Relaxed surfaces of Mg2V2O7 (C2/m)

Miller indices refer to the conventional cell with roughly a = 6.5 Å, b = 8.4 Å, c = 5.0 Å, beta = 103.0°. A slab's termination, or an adsorbate's site, needn't be the most stable one. Unless it was free, the lattice is the bulk crystal's, which may come from another functional.

A (110) slab (6 Mg, 21 O and 6 V atoms), relaxed in r2SCAN:
33
Lattice="4.9401 0 0 0.6884 5.3129 0 0 0 28.8743" pbc="T T F"
O 2.294 1.84 7.193
O 4.797 4.844 7.389
Mg 0.841 3.119 7.913
V 3.342 0.871 8.093
O 4.493 1.889 8.867
O 2.328 0.233 9.384
O 1.448 3.402 9.767
V 2.357 4.544 10.636
Mg 4.989 2.233 10.925
O 3.757 3.878 11.405
O 0.745 0.369 11.495
O 1.284 3.219 12.337
O 3.544 1.398 12.385
Mg 4.962 4.814 12.849
V 2.622 2.556 13.203
O 3.564 3.664 14.072
O 1.782 1.663 14.437
O 0.688 4.975 14.802
V 0.942 0.77 15.671
Mg 4.229 3.825 16.025
O 2.279 0.107 16.537
O 4.959 1.928 16.489
O 2.818 2.957 17.379
O 5.435 4.761 17.469
Mg 3.514 1.093 17.95
V 1.895 4.095 18.238
O 2.804 5.237 19.107
O 1.235 3.093 19.49
O 4.011 1.437 20.007
V 5.161 2.455 20.781
Mg 2.722 0.207 20.961
O 4.394 3.795 21.485
O 1.27 1.487 21.682

A (31-1) slab (12 Mg, 42 O and 12 V atoms), relaxed in r2SCAN:
66
Lattice="6.8047 0 0 -2.36 9.6416 0 0 0 25.3998" pbc="T T F"
O 3.235 4.998 7.347
O -0.633 5.505 7.31
O 4.743 0.388 7.366
O 1.334 7.391 7.416
O 4.251 7.994 7.363
Mg -0.68 7.489 7.542
O 1.557 1.441 7.596
V 2.674 8.467 7.709
V 4.753 4.705 7.987
Mg 1.334 5.209 7.994
O 5.015 3.109 8.276
V 1.446 1.911 9.113
Mg 4.804 1.413 9.224
O 1.172 3.619 9.204
O -0.522 8.157 9.458
O 4.735 5.518 9.574
O 2.57 8.6 9.554
O 0.011 0.967 9.856
O 2.927 1.468 9.933
O 1.243 6.104 9.955
V 1.025 7.758 10.132
Mg 4.519 8.602 10.378
O 5.033 2.025 11.342
Mg 1.082 4.541 11.275
V 4.473 5.425 11.283
O 3.162 4.347 11.515
O 4.09 7.06 11.582
O 1.088 2.558 11.729
O 0.987 8.098 11.731
V -0.242 1.494 11.782
Mg 3.114 2.226 11.889
O -0.855 4.952 11.978
O 4.403 9.508 12.22
O 2.867 0.571 13.18
O 1.321 5.127 13.421
Mg 4.157 7.852 13.511
V 0.708 8.584 13.618
O 6.283 1.98 13.669
O -0.622 7.521 13.67
O 3.18 3.019 13.818
O 4.108 5.731 13.885
V 2.798 4.653 14.117
Mg -0.616 5.538 14.125
O 2.238 8.053 14.058
Mg 2.751 1.476 15.022
V -0.559 2.321 15.268
O -0.777 3.974 15.445
O 4.344 8.61 15.467
O 0.455 9.112 15.544
O 4.701 1.478 15.846
O 2.535 4.561 15.826
O 0.988 1.921 15.942
O -0.706 6.459 16.196
Mg 2.467 8.666 16.176
V -0.981 8.167 16.287
O 2.256 6.97 17.124
Mg -0.868 4.869 17.406
V 2.518 5.374 17.413
V 4.596 1.611 17.691
O -1.091 8.637 17.804
Mg 1.146 2.589 17.858
O 4.887 0.049 18.034
O 3.02 2.085 18.037
O 5.936 2.688 17.984
O 1.099 4.574 18.089
O 4.036 5.081 18.053

A (132) slab (14 Mg, 49 O and 14 V atoms), relaxed in r2SCAN with the first 33 atoms held:
77
Lattice="7.7399 0 0 2.8655 10.0918 0 0 0 27.6217" pbc="T T F"
O 7.016 1.995 11.864
O 7.955 5.376 11.881
O 8.141 7.981 11.883
Mg 1.998 6.636 12.022
O 5.303 5.046 12.115
V 6.534 6.282 12.051
Mg 8.607 3.456 12.209
V 4.071 3.81 12.179
O 2.465 2.111 12.348
O 2.65 4.716 12.35
O 3.59 8.096 12.366
O 4.449 0.326 13.577
O 4.634 2.931 13.579
O 6.375 7.037 13.56
V 3.028 1.232 13.747
Mg 6.232 1.585 13.718
O 4.662 10.087 13.811
Mg 7.966 8.497 13.904
V 3.43 8.851 13.875
O 9.564 7.152 14.043
O 9.749 9.757 14.045
O 7.823 3.046 14.062
O 2.868 1.986 15.255
O 3.808 5.367 15.272
O 3.993 7.972 15.274
V 2.387 6.273 15.442
Mg 5.591 6.627 15.413
O 8.895 5.037 15.506
Mg 4.46 3.447 15.6
V 7.664 3.8 15.57
O 6.057 2.102 15.739
O 6.243 4.707 15.741
O 7.182 8.087 15.757
O 1.048 3.148 7.396
O 2.026 5.59 8.021
O 4.418 7.634 8.28
V 8.733 4.179 8.597
O 7.12 4.862 8.804
V 3.376 6.383 8.808
Mg 6.183 6.598 8.755
O 7.645 7.939 8.972
O 6.659 2.085 9.095
O 4.537 5.184 9.057
Mg 5.648 3.675 9.421
O 1.462 3.32 10.054
O 0.932 0.428 10.17
O 2.83 7.006 10.271
O 8.888 9.911 10.345
V 7.125 1.137 10.371
Mg 2.588 1.626 10.41
V 7.556 8.77 10.405
Mg 4.364 8.585 10.48
O 6.194 9.803 10.494
O 4.273 2.939 10.703
O 5.921 7.203 10.698
O 8.277 2.879 16.924
O 2.185 7.144 16.919
O 0.264 0.28 17.127
Mg 2.094 1.498 17.141
V 6.642 1.313 17.217
Mg 3.869 8.457 17.211
O 5.31 0.171 17.277
V 7.073 8.946 17.251
O 3.628 3.076 17.351
O 5.526 9.654 17.452
O 4.996 6.762 17.568
Mg 8.55 6.408 18.201
O 7.538 7.998 18.526
O 6.553 2.144 18.65
O 1.921 4.898 18.565
V 3.082 3.7 18.814
O 7.078 5.221 18.817
Mg 8.014 3.485 18.867
V 5.465 5.904 19.025
O 2.039 2.448 19.341
O 4.432 4.493 19.601
O 5.41 6.935 20.226

A (20-1) slab (16 Mg, 56 O and 16 V atoms), relaxed in r2SCAN with the first 34 atoms held:
88
Lattice="6.8047 0 0 -2.716 13.3356 0 0 0 26.2354" pbc="T T F"
O 4.79 1.645 11.324
O 3.432 8.313 11.324
V 3.439 2.749 11.385
V 2.081 9.417 11.385
Mg 0.013 2.046 11.658
Mg 3.444 6.247 11.658
Mg -1.345 8.714 11.658
Mg 2.086 12.915 11.658
V 0.018 5.544 11.931
V -1.34 12.212 11.931
O -1.333 6.648 11.993
O -2.691 13.315 11.993
O -0.265 3.941 12.4
O 1.532 6.141 12.4
O -1.623 10.609 12.4
O 0.174 12.809 12.4
O 3.272 2.886 13.118
O 1.914 9.554 13.118
O 0.005 1.831 13.835
O 3.654 6.298 13.835
O -1.353 8.498 13.835
O 2.296 12.966 13.835
O -0.286 5.792 14.243
O -1.644 12.46 14.243
V 6.526 0.228 14.304
V 5.168 6.895 14.304
Mg -0.274 3.725 14.577
Mg 1.742 6.192 14.577
Mg -1.632 10.393 14.577
Mg 0.384 12.86 14.577
V 3.105 3.023 14.85
O 1.753 4.126 14.911
V 1.747 9.69 14.85
O 0.395 10.794 14.911
O 5.317 1.138 7.321
O 1.92 0.185 8.05
O 5.596 4.769 8.05
O 0.552 6.918 8.018
O 4.272 11.378 8.019
O 1.664 4.222 8.22
O 0.363 10.823 8.184
V 0.316 5.309 8.462
V -1.017 11.935 8.468
Mg 0.381 8.816 8.674
Mg 2.343 11.379 8.665
Mg 1.687 2.089 8.833
Mg 3.714 4.459 8.804
O 2.462 9.13 8.816
V 5.121 1.356 8.886
O 3.684 2.492 9.096
O 3.467 6.489 9.285
O -1.555 8.652 9.317
V 3.681 8.121 9.425
O -0.178 2.011 9.503
O 2.078 13.093 9.551
O 0.245 5.402 10.247
O -1.108 11.975 10.24
O 0.59 8.852 10.806
O 2.424 10.937 10.847
O 3.663 4.401 10.923
O 1.928 2.127 11.007
O 3.258 10.312 15.228
O 1.523 8.038 15.312
O 2.762 1.502 15.389
O 4.595 3.587 15.43
O 6.294 0.464 15.996
O 4.941 7.038 15.988
O -1.441 10.428 16.732
O 0.392 12.682 16.685
V 1.505 4.319 16.81
O -0.064 3.787 16.919
O 1.719 5.95 16.95
O 1.502 9.947 17.139
V 0.065 11.083 17.35
O 2.724 3.309 17.42
Mg 1.472 7.98 17.431
Mg 3.499 10.35 17.403
Mg 2.843 1.06 17.57
Mg 4.804 3.624 17.561
V 6.203 0.505 17.768
V 4.87 7.13 17.774
O 3.522 8.217 18.015
O 4.823 1.617 18.052
O 0.914 1.061 18.217
O 4.634 5.521 18.217
O -0.41 7.67 18.186
O 3.266 12.254 18.186
O -0.131 11.301 18.914
